Relaxed point defects in CaZnH2SiO5 (Cc)

Each is one defect in a periodic cell, named by the atoms that it adds and removes. Nearby atoms may have rearranged, and its site needn't be the most stable one. Unless it was free, the lattice is the bulk crystal's, which may come from another functional.

Si in place of one O atom (Ca8H16O39Si9Zn8, charge +4), loosely relaxed in r2SCAN:
80
Lattice="-10.2225 0 0.002 -3.7972 7.931 5.2687 3.7972 7.931 -5.2687" pbc="T T T"
O -0.113 7.263 -4.151
O -5.079 7.176 -3.998
H 0.747 7.668 -3.881
H -4.325 7.854 -3.827
O -3.197 8.853 -3.755
O 2.402 8.656 -3.537
Si -3.509 10.337 -3.192
Si 1.825 10.08 -3.106
Ca -2.009 6.729 -2.79
Ca -6.934 6.738 -2.517
H -0.361 9.183 -2.205
O -3.192 4.649 -1.676
O -5.722 12.386 -1.732
O -0.635 8.467 -1.592
H -5.363 9.376 -1.618
O -3.362 10.43 -1.586
O -8.332 10.381 -1.531
O -0.703 12.61 -1.489
O -8.334 4.48 -1.39
H 0.213 7.998 -1.328
O -5.686 8.516 -1.308
Zn -1.515 3.896 -1.112
H -4.822 8.005 -1.146
O -0.579 5.551 -0.964
O -3.439 7.178 -1.031
Si -6.74 13.559 -0.923
O -3.175 13.564 -0.879
O -5.568 5.605 -0.82
O -8.62 7.058 -0.808
Zn -6.576 3.944 -0.694
Zn -9.307 11.849 -0.716
Si -9.214 5.589 -0.578
Si -3.955 5.699 -0.644
Zn -4.061 11.897 -0.531
Si -1.572 13.66 -0.525
Ca -10.116 0.952 0.035
Ca -5.083 1.152 0.01
Ca -2.42 9 0
Ca -7.623 8.971 0.097
H -1.041 6.877 0.212
H -3.683 14.544 0.391
H -6.111 6.535 0.462
O -6.828 13.237 0.66
O -3.505 5.295 0.913
H -8.394 14.325 0.928
O -1.331 13.32 1.041
O -9.134 5.127 1.06
O -1.215 7.145 1.142
O -9.078 11.146 1.089
O -6.345 3.447 1.235
O -6.318 7.159 1.214
H -5.515 7.76 1.297
O -4.014 11.391 1.32
O -11.011 3.34 1.498
H -10.277 7.935 1.453
O -4.172 8.698 1.477
O -3.462 2.415 1.571
Zn -1.591 5.234 1.55
O -9.433 8.58 1.632
O -6.367 10.157 1.717
O -1.306 10.176 1.713
Zn -7.404 11.792 1.839
Si -9.428 3.773 1.993
Zn -4.604 3.958 1.961
Si -9.941 10.12 2.036
Si -4.762 10.093 2.02
Zn -2.216 11.884 1.99
Ca -8.123 6.762 2.681
Ca -3.41 6.96 2.674
H -11.996 9.198 3.053
H -6.865 9.264 3.103
O -11.975 5.411 3.578
O -4.518 10.234 3.643
O -9.604 10.414 3.591
O -12.164 8.515 3.758
O -7.089 8.593 3.8
H -11.294 8.046 3.913
O -9.88 7.076 4.134
H -6.218 8.157 4.058
O -4.877 7.224 4.346

Si in place of one O atom (Ca8H16O39Si9Zn8, charge -2), loosely relaxed in r2SCAN:
80
Lattice="-10.2225 0 0.002 -3.7972 7.931 5.2687 3.7972 7.931 -5.2687" pbc="T T T"
O -0.065 7.165 -4.158
O -5.314 7.341 -4.002
H 0.81 7.657 -3.971
H -4.423 7.686 -3.765
O 2.067 8.543 -3.677
O -2.787 8.687 -3.658
O -4.964 10.149 -3.689
Si 1.483 10.035 -3.407
Si -3.393 10.129 -3.265
Ca -7.068 6.754 -2.598
Ca -1.817 6.933 -2.535
H -5.577 9.227 -2.181
O 1.263 10.241 -1.802
O -3.099 10.426 -1.692
O -0.62 2.523 -1.638
O -8.318 4.654 -1.555
H -0.098 9.388 -1.575
O -0.589 12.586 -1.556
O -3.259 4.599 -1.481
O -5.802 8.536 -1.508
H -4.936 8.07 -1.297
O -0.608 8.581 -1.258
Si -6.371 11.762 -1.095
O -5.683 5.664 -0.964
O -8.662 7.19 -0.957
O -3.532 7.218 -0.993
H 0.194 7.992 -1.049
O -3.088 13.501 -1.009
O -0.575 5.611 -0.945
Zn -8.957 11.954 -0.792
Zn -1.613 3.921 -0.698
Zn -6.657 3.975 -0.694
Zn -4.141 11.825 -0.73
O -8.515 13.936 -0.709
Si -9.199 5.698 -0.612
Si -4.082 5.735 -0.614
Si -1.499 13.631 -0.649
Si -6.863 13.819 -0.418
Ca -5.085 1.085 -0.075
Ca -7.62 9.185 -0.001
Ca -10.201 1.153 0.079
Ca -2.553 9.089 0.062
H -6.242 6.635 0.412
H -3.666 14.441 0.393
H -1.102 6.579 0.495
H -8.934 14.633 0.464
O -8.937 5.32 0.931
O -1.291 13.309 0.932
O -1.279 3.11 1.047
O -3.865 5.444 0.968
O -6.413 3.383 1.136
O -6.458 7.28 1.131
O -8.967 11.201 1.109
O -3.77 2.361 1.216
O -1.299 7.236 1.206
O -3.778 11.142 1.172
O -6.744 13.729 1.227
H -10.658 7.721 1.389
H -5.587 7.734 1.361
O -9.252 8.628 1.643
O -4.217 8.616 1.649
O -11.404 10.179 1.655
O -6.315 10.216 1.836
Zn -7.25 11.958 1.841
Zn -9.837 3.896 1.943
Zn -4.696 3.934 1.916
Zn -2.145 11.873 1.903
Si -9.809 10.11 2.007
Si -4.701 10.109 2.074
Ca -8.312 6.686 2.674
Ca -3.18 6.808 2.681
H -6.829 9.19 3.064
H -11.958 9.317 3.056
O -9.633 10.46 3.582
O -7.042 8.491 3.745
O -12.182 8.669 3.771
H -6.163 8.033 3.972
H -11.327 8.176 3.972
O -9.968 7.241 4.241
O -4.823 7.215 4.266

Si in place of one O atom (Ca8H16O39Si9Zn8, charge +3, atomic moments summing to 0.7 μB), loosely relaxed in r2SCAN:
80
Lattice="-10.2225 0 0.002 -3.7972 7.931 5.2687 3.7972 7.931 -5.2687" pbc="T T T"
O -0.119 7.27 -4.171
O -5.088 7.223 -3.997
H 0.761 7.671 -3.892
H -4.314 7.886 -3.818
O -3.166 8.854 -3.735
O 2.22 8.485 -3.535
Si -3.458 10.352 -3.182
Si 1.854 9.977 -3.073
Ca -1.964 6.686 -2.768
Ca -6.964 6.7 -2.523
H -0.353 9.198 -2.166
O -3.21 4.718 -1.663
H -5.429 9.407 -1.698
O -5.686 12.365 -1.743
O -0.759 2.413 -1.579
O -0.628 8.475 -1.566
O -3.241 10.452 -1.577
O -8.372 10.29 -1.496
O -0.679 12.595 -1.482
O -8.277 4.498 -1.42
O -5.712 8.549 -1.351
H 0.216 8.016 -1.296
O -0.492 5.61 -1.178
H -4.825 8.051 -1.215
O -3.489 7.238 -1.068
Si -6.746 13.527 -0.976
O -5.623 5.649 -0.88
O -3.164 13.561 -0.927
Zn -1.554 3.97 -0.811
Zn -6.55 3.951 -0.686
Si -4.018 5.764 -0.666
O -8.552 7.043 -0.712
Zn -9.285 11.823 -0.732
Si -9.198 5.581 -0.609
Si -1.566 13.652 -0.552
Zn -4.035 11.889 -0.544
Ca -5.066 1.161 0.028
Ca -2.438 8.994 0.028
Ca -10.205 0.971 0.053
Ca -7.591 8.969 0.136
H -1.03 6.856 0.194
H -3.696 14.553 0.374
H -6.109 6.578 0.475
O -6.871 13.221 0.608
O -3.704 5.448 0.932
H -8.418 14.375 0.905
O -9.184 5.035 1.014
O -1.345 13.305 1.015
O -1.235 7.142 1.112
O -9.083 11.168 1.102
O -6.265 3.411 1.209
O -6.303 7.19 1.236
H -5.49 7.776 1.349
O -4.031 11.42 1.314
Zn -1.694 5.138 1.417
H -10.28 7.953 1.434
O -3.393 2.449 1.56
O -10.749 2.903 1.632
O -9.445 8.592 1.625
O -4.175 8.749 1.56
O -6.383 10.189 1.746
O -1.313 10.185 1.732
Zn -7.412 11.829 1.877
Si -9.352 3.696 2.002
Zn -4.554 3.976 1.953
Si -9.944 10.134 2.038
Zn -2.248 11.894 1.992
Si -4.78 10.157 2.08
Ca -8.154 6.735 2.641
Ca -3.348 6.977 2.682
H -11.999 9.228 3.106
H -6.878 9.262 3.1
O -11.955 5.341 3.487
O -9.589 10.411 3.592
O -12.169 8.553 3.818
O -7.107 8.567 3.773
H -11.304 8.07 3.959
H -6.238 8.129 4.027
O -9.902 7.054 4.09
O -4.868 7.216 4.322

Si in place of one O atom (Ca8H16O39Si9Zn8, charge +1, atomic moments summing to 0.5 μB), loosely relaxed in r2SCAN:
80
Lattice="-10.2225 0 0.002 -3.7972 7.931 5.2687 3.7972 7.931 -5.2687" pbc="T T T"
O -0.044 7.245 -4.17
O -5.19 7.247 -4.128
H 0.825 7.732 -3.967
H -4.316 7.686 -3.923
O 2.115 8.609 -3.651
O -2.892 8.643 -3.59
O 0.002 10.218 -3.636
Si 1.585 10.094 -3.257
O -5.061 10.148 -3.24
Si -3.351 10.124 -3.163
Ca -1.791 6.731 -2.687
Ca -7.093 6.723 -2.63
H -0.493 9.226 -2.189
Si -5.513 9.215 -1.811
O -5.825 2.543 -1.664
O -8.434 10.463 -1.69
O -3.014 10.556 -1.645
O -5.79 12.67 -1.557
O -3.269 4.531 -1.507
O -8.372 4.655 -1.541
O -0.677 8.561 -1.481
O -0.688 12.601 -1.548
H -4.2 7.769 -1.358
H 0.2 8.085 -1.29
O -5.697 5.647 -1
O -0.618 5.606 -0.958
O -3.459 7.09 -1.034
O -8.711 7.205 -0.982
O -3.163 13.567 -0.975
O -8.28 13.582 -0.949
H -5.643 10.311 -0.784
Zn -1.571 3.901 -0.738
Zn -6.724 3.972 -0.735
Zn -9.279 11.908 -0.698
Zn -4.162 11.888 -0.693
Si -4.122 5.609 -0.618
Si -9.244 5.717 -0.614
Si -6.685 13.697 -0.607
Si -1.569 13.662 -0.629
Ca -5.073 1.14 -0.009
Ca -0.036 1.093 0.012
Ca -7.813 9.101 0.087
Ca -2.455 9.107 0.07
H -6.255 6.641 0.372
H -1.129 6.589 0.443
H -8.8 14.528 0.407
H -3.647 14.532 0.366
O -8.991 5.339 0.946
O -1.327 13.299 0.934
O -3.889 5.371 0.955
O -6.447 13.302 0.953
O -1.276 3.205 1.097
O -6.493 3.302 1.097
O -6.463 7.305 1.074
O -8.996 11.16 1.105
O -3.909 11.221 1.131
O -1.328 7.231 1.169
H -5.587 7.752 1.296
H -10.68 7.706 1.392
O -4.18 8.62 1.572
O -9.369 8.611 1.685
O -6.352 10.159 1.716
O -1.247 10.219 1.706
Zn -4.79 3.949 1.94
Zn -7.318 11.85 1.903
Zn -2.246 11.893 1.909
Zn -9.979 4.032 1.957
Si -9.878 10.11 2.048
Si -4.743 10.082 2.007
Ca -8.288 6.761 2.668
Ca -3.177 6.777 2.662
H -6.851 9.229 3.047
H -11.997 9.262 3.115
O -4.479 10.4 3.582
O -12.183 8.603 3.829
O -7.058 8.573 3.768
H -11.305 8.137 4.024
H -6.192 8.103 3.977
O -4.824 7.215 4.265
O -9.949 7.252 4.307

Si in place of one O atom (Ca8H16O39Si9Zn8, charge -1, atomic moments summing to 0.6 μB), loosely relaxed in r2SCAN:
80
Lattice="-10.2225 0 0.002 -3.7972 7.931 5.2687 3.7972 7.931 -5.2687" pbc="T T T"
O -0.041 7.206 -4.133
O -5.305 7.309 -4.034
H 0.833 7.698 -3.951
H -4.416 7.666 -3.804
O -2.767 8.63 -3.68
O 2.108 8.599 -3.653
O -4.934 10.083 -3.708
Si 1.523 10.089 -3.374
Si -3.359 10.071 -3.291
Ca -7.069 6.754 -2.595
Ca -1.805 6.897 -2.532
H -5.563 9.184 -2.197
O -8.933 10.307 -1.768
O -0.646 2.559 -1.656
O -3.083 10.378 -1.717
H -0.104 9.394 -1.573
O -0.667 12.583 -1.551
O -8.34 4.634 -1.539
O -5.789 8.515 -1.508
O -3.26 4.584 -1.444
H -4.921 8.049 -1.293
O -0.597 8.582 -1.272
H 0.203 7.994 -1.061
Si -6.355 11.697 -1.089
O -5.688 5.658 -0.963
O -3.53 7.206 -1.003
O -3.134 13.543 -1.019
O -0.577 5.623 -0.91
O -8.653 7.179 -0.943
Zn -4.062 11.828 -0.866
O -8.498 13.851 -0.762
Zn -6.663 3.971 -0.703
Zn -9.142 11.962 -0.716
Zn -1.599 3.937 -0.648
Si -9.198 5.693 -0.594
Si -4.091 5.735 -0.6
Si -1.544 13.648 -0.64
Si -6.862 13.772 -0.417
Ca -5.053 1.09 -0.073
Ca -7.639 9.148 -0.003
Ca -10.208 1.152 0.05
Ca -2.546 9.062 0.059
H -6.231 6.644 0.412
H -3.657 14.479 0.421
H -1.107 6.577 0.501
H -8.933 14.598 0.452
O -1.336 13.316 0.938
O -8.922 5.334 0.961
O -3.88 5.466 0.985
O -1.213 3.197 1.143
O -6.394 3.332 1.117
O -6.443 7.294 1.129
O -9.007 11.231 1.13
O -3.857 11.205 1.101
O -3.712 2.404 1.202
O -1.308 7.23 1.218
O -6.699 13.64 1.213
H -10.671 7.724 1.396
H -5.575 7.759 1.352
O -9.289 8.649 1.629
O -4.214 8.661 1.644
O -1.224 10.194 1.666
O -6.339 10.234 1.792
Zn -9.666 3.837 1.921
Zn -4.7 3.945 1.898
Zn -7.321 11.942 1.933
Zn -2.211 11.88 1.905
Si -9.85 10.122 2.017
Si -4.726 10.15 2.048
Ca -8.289 6.765 2.644
Ca -3.197 6.83 2.673
H -6.826 9.221 3.054
H -11.967 9.3 3.068
O -9.642 10.447 3.591
O -7.031 8.527 3.739
O -12.176 8.645 3.782
H -6.154 8.064 3.961
H -11.319 8.16 3.977
O -9.952 7.178 4.242
O -4.838 7.219 4.27

Si in place of one Ca atom (Ca7H16O40Si9Zn8, charge +2), loosely relaxed in r2SCAN:
80
Lattice="-10.2225 0 0.002 -3.7972 7.931 5.2687 3.7972 7.931 -5.2687" pbc="T T T"
O -5.664 7.865 -4.644
O -0.149 7.241 -4.141
O 2.35 8.952 -4.097
H -3.844 8.298 -3.926
H 0.685 7.619 -3.817
O 0.066 10.214 -3.637
O -3.056 8.733 -3.529
O -5.123 10.345 -3.376
Si 1.66 10.295 -3.331
Si -3.552 10.306 -3.093
Ca -1.861 6.674 -2.558
Ca -6.857 6.769 -2.595
H -0.435 9.24 -2.227
H -5.589 9.3 -2.169
O -8.327 10.337 -1.733
O -8.28 4.592 -1.498
O -3.175 4.568 -1.452
O -5.771 8.592 -1.48
O -0.66 8.556 -1.548
O -3.198 10.556 -1.53
O -0.63 12.67 -1.518
O -5.795 12.613 -1.399
O -0.651 1.946 -1.267
H -4.898 8.128 -1.284
H 0.214 8.104 -1.33
O -0.496 5.541 -1.057
O -8.611 7.192 -1.131
O -5.652 5.582 -1.042
O -3.531 7.168 -1.036
O -8.287 13.602 -0.906
O -3.151 13.555 -0.86
Zn -6.647 3.919 -0.7
Si -9.138 5.719 -0.655
Zn -9.16 11.857 -0.72
Zn -1.527 3.973 -0.607
Si -4.081 5.697 -0.623
Si -1.56 13.622 -0.565
Zn -4.202 11.881 -0.463
Si -6.701 13.692 -0.508
Si -0.524 0.684 -0.148
Ca -5.137 1.196 0.036
Ca -2.474 8.997 0.019
Ca -7.614 9.015 0.053
H -9.041 15.087 0.085
H -1.016 6.53 0.395
H -3.697 14.526 0.403
H -6.248 6.514 0.528
O -8.959 5.458 0.938
O -3.93 5.401 0.96
O -1.268 13.386 1
O -1.233 7.195 1.087
O -8.863 11.097 1.068
O -6.504 13.302 1.058
O -6.419 3.297 1.179
O -6.427 7.198 1.21
O -1.414 3.66 1.268
H -10.586 7.692 1.301
H -5.539 7.621 1.393
O -1.163 10.238 1.541
O -3.917 11.198 1.492
O -9.312 8.571 1.605
O -4.108 8.529 1.671
Zn -4.747 3.969 1.952
Zn -9.857 4.077 1.985
Si -9.818 10.07 1.973
O -6.255 10.106 1.992
Zn -7.286 11.805 2.006
Zn -2.117 11.879 1.963
Si -4.657 9.919 2.238
Ca -3.004 6.674 2.576
Ca -8.353 6.749 2.723
H -11.948 9.246 2.926
H -6.94 9.243 3.079
O -9.623 10.418 3.55
O -12.17 8.556 3.587
O -7.242 8.587 3.79
H -11.305 8.196 3.919
H -6.438 8.072 4.003
O -4.917 7.292 4.308
O -9.927 7.238 4.423

Si in place of one Ca atom (Ca7H16O40Si9Zn8, charge +1, atomic moments summing to 0.6 μB), loosely relaxed in r2SCAN:
80
Lattice="-10.2225 0 0.002 -3.7972 7.931 5.2687 3.7972 7.931 -5.2687" pbc="T T T"
O -5.526 7.498 -4.276
O -0.114 7.256 -4.153
H 0.736 7.666 -3.903
H -3.875 8.213 -3.861
O 2.4 8.79 -3.879
O -3.058 8.683 -3.573
O 0.092 10.17 -3.648
Si 1.69 10.227 -3.311
O -5.097 10.307 -3.342
Si -3.511 10.256 -3.129
Ca -1.868 6.672 -2.556
Ca -6.948 6.669 -2.503
H -0.449 9.233 -2.2
H -5.594 9.263 -2.169
O -8.35 10.37 -1.709
O -3.1 10.547 -1.597
O -8.314 4.632 -1.51
O -3.22 4.584 -1.499
O -5.805 8.561 -1.477
O -0.682 8.559 -1.518
O -5.76 12.638 -1.455
O -0.632 12.706 -1.525
H -4.943 8.093 -1.27
H 0.189 8.091 -1.304
O -8.673 7.199 -1.075
O -5.668 5.584 -0.956
O -0.554 5.583 -0.985
O -3.533 7.167 -1.029
O -8.25 13.59 -0.973
O -3.104 13.637 -0.92
Zn -6.681 3.921 -0.702
Zn -1.518 3.883 -0.716
Zn -9.172 11.886 -0.738
Si -9.194 5.722 -0.622
Si -4.072 5.693 -0.613
Zn -4.136 11.919 -0.617
Si -6.674 13.701 -0.559
Si -1.527 13.666 -0.537
Ca -5.111 1.19 0.006
Ca -7.643 9.028 0.029
Ca -2.52 9.02 0.039
Si -0.228 0.577 0.178
H -1.088 6.537 0.43
H -3.686 14.553 0.374
H -8.967 14.737 0.383
H -6.214 6.536 0.502
O -8.959 5.433 0.956
O -3.879 5.393 0.968
O -1.315 13.327 1.02
O -6.52 13.361 1.019
O -6.381 3.249 1.141
O -1.289 7.211 1.124
O -8.982 11.183 1.08
O -1.385 3.543 1.21
O -6.419 7.211 1.19
O -3.923 11.232 1.213
H -10.646 7.689 1.332
H -5.55 7.699 1.354
O -9.311 8.615 1.618
O -4.193 8.602 1.606
O -6.351 10.167 1.636
O -1.224 10.203 1.62
Zn -4.702 3.954 1.94
Zn -7.325 11.845 1.942
Zn -9.879 4.042 1.957
Si -9.858 10.097 1.987
Zn -2.217 11.843 1.966
Si -4.766 10.055 2.05
Ca -3.104 6.768 2.622
Ca -8.289 6.785 2.684
H -6.946 9.302 3.009
H -11.999 9.242 3.095
O -9.633 10.435 3.564
O -12.146 8.504 3.727
O -7.137 8.655 3.742
O -4.638 10.275 3.66
H -11.247 8.108 3.942
H -6.255 8.326 4.01
O -9.899 7.247 4.357
O -4.753 7.316 4.469

Si in place of one Zn atom (Ca8H16O40Si9Zn7, charge +2), loosely relaxed in r2SCAN:
80
Lattice="-10.2225 0 0.002 -3.7972 7.931 5.2687 3.7972 7.931 -5.2687" pbc="T T T"
O -5.145 7.243 -4.083
O -0.057 7.307 -4.099
H -4.304 7.777 -3.904
H 0.805 7.764 -3.907
O -3.046 8.762 -3.674
O 0.177 10.327 -3.671
O 2.309 8.755 -3.604
Si -3.463 10.246 -3.199
Si 1.71 10.179 -3.157
Ca -1.955 6.768 -2.684
Ca -7.007 6.791 -2.582
H -0.438 9.253 -2.175
H -5.608 9.293 -2.049
O -5.92 12.466 -1.806
O -5.804 2.506 -1.64
O -0.758 2.492 -1.58
O -3.237 4.698 -1.597
O -8.371 10.469 -1.579
O -3.343 10.488 -1.613
O -0.691 8.574 -1.512
O -0.745 12.549 -1.488
O -8.387 4.539 -1.425
O -5.775 8.573 -1.42
H -4.878 8.114 -1.256
H 0.153 8.11 -1.25
O -0.622 5.643 -0.998
O -5.688 5.666 -0.954
O -3.551 7.25 -1.039
O -8.28 13.552 -0.967
O -3.207 13.581 -0.935
Zn -1.618 3.985 -0.768
O -8.633 7.119 -0.849
Zn -6.627 3.974 -0.716
Si -6.684 13.616 -0.717
Si -9.267 5.664 -0.626
Si -4.085 5.768 -0.645
Zn -9.323 11.898 -0.639
Zn -4.126 11.924 -0.565
Si -1.594 13.656 -0.587
Ca -10.167 1.038 -0.028
Ca -5.061 1.16 0.025
Ca -7.623 9.057 0.081
Ca -2.534 9.073 0.059
H -6.17 6.608 0.428
H -1.131 6.635 0.423
H -8.74 14.536 0.455
H -3.668 14.578 0.451
O -6.278 13.148 0.777
O -3.787 5.404 0.91
O -9.222 5.194 1.01
O -1.376 13.343 0.996
O -6.417 3.411 1.185
O -6.372 7.229 1.177
O -1.299 7.264 1.163
O -9.001 11.237 1.162
O -3.885 11.219 1.221
O -1.086 3.483 1.358
H -10.652 7.74 1.358
H -5.514 7.717 1.391
O -8.908 2.618 1.727
O -9.281 8.641 1.653
O -4.162 8.637 1.695
O -11.433 10.192 1.707
O -6.33 10.176 1.726
Si -9.824 3.97 1.909
Zn -4.693 4.021 1.916
Zn -7.299 11.872 1.88
Zn -2.179 11.868 1.968
Si -9.836 10.113 2.052
Si -4.74 10.095 2.091
Ca -8.204 6.84 2.638
Ca -3.156 6.769 2.655
H -11.935 9.228 3.06
H -6.845 9.254 3.092
O -12.123 8.572 3.785
O -7.045 8.59 3.806
H -11.258 8.103 3.964
H -6.175 8.122 4.012
O -9.859 7.128 4.214
O -4.83 7.192 4.281

Si in place of one H atom (Ca8H15O40Si9Zn8, charge +3), loosely relaxed in r2SCAN:
80
Lattice="-10.2225 0 0.002 -3.7972 7.931 5.2687 3.7972 7.931 -5.2687" pbc="T T T"
O -5.241 7.202 -4.103
O -0.044 7.199 -4.141
H -4.348 7.629 -3.951
H 0.827 7.66 -3.905
O -2.963 8.536 -3.657
O 0.023 10.188 -3.663
O 2.148 8.583 -3.608
O -5.196 10.048 -3.336
Si 1.619 10.085 -3.286
Si -3.564 9.933 -3.166
Ca -1.846 6.713 -2.631
Ca -7.009 6.79 -2.53
H -0.327 9.089 -2.477
H -5.648 9.376 -2.302
O -0.522 8.497 -1.694
O -8.403 10.475 -1.713
O -5.696 2.621 -1.49
O -3.214 4.684 -1.497
O -5.913 12.584 -1.528
O -8.34 4.623 -1.37
H 0.355 7.984 -1.434
O -3.453 9.838 -1.435
O -5.788 8.726 -1.349
O -0.899 12.142 -1.28
O -0.605 5.589 -1.001
O -3.167 13.548 -1.033
O -8.354 13.608 -1
O -8.704 7.2 -0.933
O -3.627 7.188 -0.896
Zn -1.509 3.864 -0.802
O -5.728 5.605 -0.841
Zn -9.205 11.91 -0.698
Si -1.569 13.563 -0.65
Si -4.323 8.637 -0.646
Si -6.763 13.713 -0.642
Zn -6.744 3.922 -0.483
Si -4.141 5.614 -0.523
Si -9.263 5.719 -0.546
Zn -4.398 12.211 -0.446
Ca -1.495 9.902 -0.187
Ca -5.047 1.048 0.025
Ca -0.07 1.007 -0.01
Ca -7.721 9.111 0.039
H -1.111 6.896 0.28
H -6.312 6.511 0.422
H -8.901 14.478 0.436
H -3.614 14.514 0.39
O -1.302 7.608 0.936
O -6.454 13.349 0.914
O -1.285 3.169 1.016
O -9.107 5.378 1.027
O -4.18 8.901 0.971
O -1.375 13.445 0.96
O -3.898 5.381 1.06
O -6.567 7.166 1.139
O -9.027 11.312 1.194
O -3.863 11.464 1.186
H -10.627 7.951 1.285
O -6.582 3.282 1.456
O -6.335 10.303 1.546
H -5.775 7.29 1.684
O -9.34 8.773 1.704
Si -4.752 10.253 1.845
Zn -9.941 3.909 1.938
Zn -7.348 11.957 1.935
Zn -4.752 3.901 2.01
O -11.407 10.4 1.951
Zn -2.2 12.073 2.058
Si -9.795 10.25 2.218
Ca -2.935 6.882 2.533
Ca -8.38 6.776 2.647
H -6.807 9.235 3.066
H -11.971 9.391 3.173
O -4.494 10.249 3.434
O -7.011 8.534 3.725
O -12.188 8.67 3.826
H -6.164 8.027 3.869
O -4.725 6.996 3.996
H -11.318 8.195 4.027
O -10.003 7.243 4.228
